Relaxed structures: R-3 MgTiO3(01-12) on P63/mmc CuAlO2(11-20)

2 cells of MgTiO3(01-12) on 1 of CuAlO2(11-20), with [2-1-10] along [1-100]; the film is strained by +3.7% and −2.7% in the plane and +0.1% along its normal. The learned potential PET-MAD placed the film on the substrate, for up to three pairs of terminations. DFT then relaxed up to 6 Å on each side of the interface, with the rest of the substrate held and the rest of the film rigid, and the same atoms of each slab alone.

The interface (26 Al, 26 Cu, 20 Mg, 112 O and 20 Ti atoms), relaxed in r2SCAN+rVV10:
204
Lattice="4.9078 0 0 0 11.297 0 0 0 50.4" pbc="T T F"
O 3.458 0.955 7.303
O 3.457 4.684 7.308
O 1.452 6.603 7.305
O 1.451 10.332 7.31
Cu 3.478 2.82 7.373
Cu 1.434 8.467 7.376
Al 0 5.644 7.561
Al 0.001 11.294 7.561
Al 2.454 5.647 8.641
Al 2.454 11.295 8.64
O 0.875 0.986 8.793
Cu 0.852 2.822 8.845
O 0.873 4.658 8.797
O 4.035 6.635 8.794
Cu 4.055 8.471 8.845
O 4.035 10.308 8.795
Al 4.907 -0.001 10.238
O 3.286 0.959 10.172
Cu 3.289 2.823 10.183
O 3.285 4.687 10.174
Al 4.907 5.649 10.239
O 1.622 6.607 10.173
Cu 1.621 8.473 10.183
O 1.622 10.338 10.173
Al 2.454 0 11.588
O 0.822 0.966 11.621
Cu 0.823 2.824 11.621
O 0.821 4.681 11.622
Al 2.454 5.649 11.588
O 4.088 6.616 11.622
Cu 4.088 8.473 11.621
O 4.087 10.33 11.621
Al 0 0 13.031
O 3.272 0.963 13.031
Cu 3.272 2.824 13.031
O 3.272 4.686 13.031
Al 0 5.649 13.031
O 1.636 6.611 13.031
Cu 1.636 8.473 13.031
O 1.636 10.334 13.031
Al 2.454 0 14.448
O 0.818 0.963 14.448
Cu 0.818 2.824 14.448
O 0.818 4.686 14.448
Al 2.454 5.649 14.448
O 4.09 6.611 14.448
Cu 4.09 8.473 14.448
O 4.09 10.334 14.448
Al 0 0 15.865
O 3.272 0.963 15.865
Cu 3.272 2.824 15.865
O 3.272 4.686 15.865
Al 0 5.649 15.865
O 1.636 6.611 15.865
Cu 1.636 8.473 15.865
O 1.636 10.334 15.865
Al 2.454 0 17.282
O 0.818 0.963 17.282
Cu 0.818 2.824 17.282
O 0.818 4.686 17.282
Al 2.454 5.649 17.282
O 4.09 6.611 17.282
Cu 4.09 8.473 17.282
O 4.09 10.334 17.282
Al 0 0 18.698
O 3.272 0.963 18.698
Cu 3.272 2.824 18.698
O 3.272 4.686 18.698
Al 0 5.649 18.698
O 1.636 6.611 18.698
Cu 1.636 8.473 18.698
O 1.636 10.334 18.698
O 0.848 0.969 20.124
Cu 0.818 2.824 20.105
O 0.788 4.675 20.105
Al 2.426 5.651 20.11
O 4.063 6.622 20.099
Cu 4.092 8.48 20.115
O 4.119 10.341 20.139
Al 2.481 11.292 20.138
Al 0.069 0.012 21.545
Cu 3.279 2.836 21.497
O 3.222 4.696 21.523
Al 4.853 5.66 21.504
O 1.573 6.612 21.478
Cu 1.628 8.482 21.54
O 3.341 0.971 21.569
O 1.689 10.353 21.562
Cu 0.835 2.828 22.889
O 0.726 4.663 22.94
O 3.983 6.645 22.92
Cu 4.056 8.497 22.922
Al 2.558 0.046 23.047
O 0.944 0.989 22.994
Al 2.352 5.7 22.968
O 4.157 10.364 23.02
Cu 3.306 2.942 24.068
O 1.437 6.671 24.169
Cu 1.604 8.486 24.178
Al 4.796 5.665 24.258
Al 0.138 11.274 24.331
O 3.565 1.165 24.437
O 3.149 4.746 24.362
O 1.755 10.358 24.371
O 0.842 2.751 26.073
O 0.041 5.681 26.052
O 0.057 11.243 26.096
Mg 1.936 4.761 26.179
Ti 4.232 1.819 26.34
O 0.92 8.438 26.272
Mg 1.828 10.36 26.422
Ti 4.409 7.457 26.717
O 3.234 3.342 27.027
O 3.316 9.012 27.125
O 2.679 0.748 27.236
O 2.731 6.415 27.251
Ti 1.78 2.244 27.911
Mg 4.228 4.885 27.922
Ti 1.921 7.93 27.998
Mg 4.269 10.717 27.953
O 0.097 1.462 28.216
O 1.123 4.196 28.362
O 0.19 7.078 28.356
O 1.139 9.847 28.422
O 2.454 2.371 29.669
O 2.516 8.016 29.734
O 3.446 5.118 29.798
O 3.452 10.789 29.821
Mg 4.243 1.504 30.103
Ti 1.789 4.334 30.076
Ti 1.798 10.022 30.13
Mg 4.266 7.106 30.181
O 0.865 0.161 30.834
O 0.871 5.788 30.839
O 0.272 3.171 30.947
O 0.286 8.822 30.962
Mg 1.797 1.831 31.653
Ti 4.266 4.617 31.684
Mg 1.797 7.479 31.653
Ti 4.266 10.265 31.684
O 2.611 3.839 31.97
O 2.611 9.488 31.97
O 3.574 0.949 32.064
O 3.574 6.597 32.064
O 0.033 4.792 33.417
O 0.033 10.441 33.417
O 0.994 1.899 33.511
O 0.994 7.547 33.511
Ti 4.248 1.121 33.795
Mg 1.807 3.906 33.827
Ti 4.248 6.769 33.795
Mg 1.807 9.554 33.827
O 3.319 2.558 34.532
O 3.319 8.207 34.532
O 2.739 5.603 34.645
O 2.739 11.251 34.645
Mg 4.251 4.254 35.349
Mg 4.251 9.903 35.349
Ti 1.812 1.392 35.381
Ti 1.812 7.04 35.381
O 0.157 0.614 35.666
O 0.157 6.262 35.666
O 1.12 3.372 35.76
O 1.12 9.021 35.76
O 2.486 1.567 37.113
O 2.486 7.216 37.113
O 3.447 4.322 37.207
O 3.447 9.971 37.207
Mg 4.261 0.681 37.523
Ti 1.794 3.544 37.492
Mg 4.261 6.329 37.523
Ti 1.794 9.193 37.492
O 0.865 4.982 38.228
O 0.865 10.63 38.228
O 0.285 2.357 38.33
O 0.285 8.006 38.33
Mg 1.789 1.038 39.034
Mg 1.789 6.687 39.034
Ti 4.276 3.804 39.065
Ti 4.276 9.453 39.065
O 2.619 3.026 39.358
O 2.619 8.675 39.358
O 3.553 0.137 39.475
O 3.553 5.785 39.475
O 0.049 3.95 40.767
O 0.049 9.599 40.767
O 0.977 1.045 40.878
O 0.977 6.693 40.878
Ti 4.129 0.253 41.237
Mg 1.877 3.215 41.243
Ti 4.129 5.902 41.237
Mg 1.877 8.863 41.243
O 3.357 1.788 41.963
O 3.357 7.436 41.963
O 2.81 4.803 42.119
O 2.81 10.451 42.119
Ti 1.608 0.802 42.608
Ti 1.608 6.451 42.608
Mg 4.375 3.477 42.696
Mg 4.375 9.125 42.696
O 0.234 5.381 43.01
O 0.234 11.029 43.01
O 1.1 2.455 43.115
O 1.1 8.104 43.115

The strained slab of R-3 MgTiO3(01-12) alone (20 Mg, 60 O and 20 Ti atoms), relaxed in r2SCAN+rVV10:
100
Lattice="4.9078 0 0 0 11.297 0 0 0 30.24" pbc="T T F"
O 0.035 0.034 6.592
O 0.036 5.682 6.592
O 0.913 2.767 6.69
O 0.913 8.415 6.69
Mg 1.676 4.668 7.001
Mg 1.676 10.316 7.001
Ti 4.45 1.694 7.099
Ti 4.45 7.342 7.099
O 3.249 3.339 7.578
O 3.248 8.988 7.578
O 2.698 0.707 7.749
O 2.698 6.355 7.749
Ti 1.929 2.243 8.461
Mg 4.176 4.922 8.459
Ti 1.929 7.891 8.461
Mg 4.176 10.57 8.458
O 0.174 1.455 8.831
O 0.174 7.103 8.831
O 1.091 4.197 8.935
O 1.091 9.846 8.935
O 2.501 2.363 10.227
O 2.501 8.011 10.227
O 3.435 5.121 10.343
O 3.435 10.769 10.343
Ti 1.78 4.342 10.638
Ti 1.78 9.99 10.638
Mg 4.265 1.467 10.672
Mg 4.265 7.116 10.672
O 0.863 0.139 11.375
O 0.863 5.787 11.375
O 0.281 3.161 11.49
O 0.281 8.809 11.49
Mg 1.793 1.82 12.185
Ti 4.262 4.606 12.216
Mg 1.793 7.468 12.185
Ti 4.262 10.255 12.216
O 2.607 3.828 12.501
O 2.607 9.477 12.501
O 3.57 0.938 12.596
O 3.57 6.586 12.596
O 0.029 4.781 13.948
O 0.029 10.43 13.948
O 0.99 1.888 14.042
O 0.99 7.536 14.042
Ti 4.244 1.109 14.327
Ti 4.244 6.758 14.327
Mg 1.803 3.895 14.358
Mg 1.803 9.543 14.358
O 3.314 2.547 15.063
O 3.314 8.196 15.063
O 2.735 5.592 15.176
O 2.735 11.24 15.176
Ti 1.808 1.381 15.912
Mg 4.247 4.243 15.881
Ti 1.808 7.029 15.912
Mg 4.247 9.892 15.881
O 0.153 0.603 16.197
O 0.153 6.252 16.197
O 1.116 3.361 16.292
O 1.116 9.009 16.292
O 2.482 1.556 17.644
O 2.482 7.205 17.644
O 3.443 4.311 17.738
O 3.443 9.96 17.738
Ti 1.79 3.533 18.023
Ti 1.79 9.181 18.023
Mg 4.257 0.67 18.054
Mg 4.257 6.318 18.054
O 0.861 4.971 18.76
O 0.861 10.619 18.76
O 0.281 2.346 18.861
O 0.281 7.995 18.861
Mg 1.785 1.027 19.565
Ti 4.272 3.793 19.597
Mg 1.785 6.676 19.565
Ti 4.272 9.442 19.597
O 2.615 3.015 19.889
O 2.615 8.664 19.889
O 3.549 0.126 20.006
O 3.549 5.774 20.006
O 0.045 3.939 21.299
O 0.045 9.588 21.299
O 0.973 1.034 21.409
O 0.973 6.682 21.409
Ti 4.125 0.242 21.768
Mg 1.874 3.204 21.775
Ti 4.125 5.891 21.768
Mg 1.874 8.852 21.775
O 3.353 1.776 22.494
O 3.353 7.425 22.494
O 2.806 4.792 22.65
O 2.806 10.44 22.65
Ti 1.604 0.791 23.139
Ti 1.604 6.44 23.139
Mg 4.371 3.466 23.227
Mg 4.371 9.114 23.227
O 0.23 5.37 23.541
O 0.23 11.018 23.541
O 1.096 2.444 23.646
O 1.096 8.093 23.646
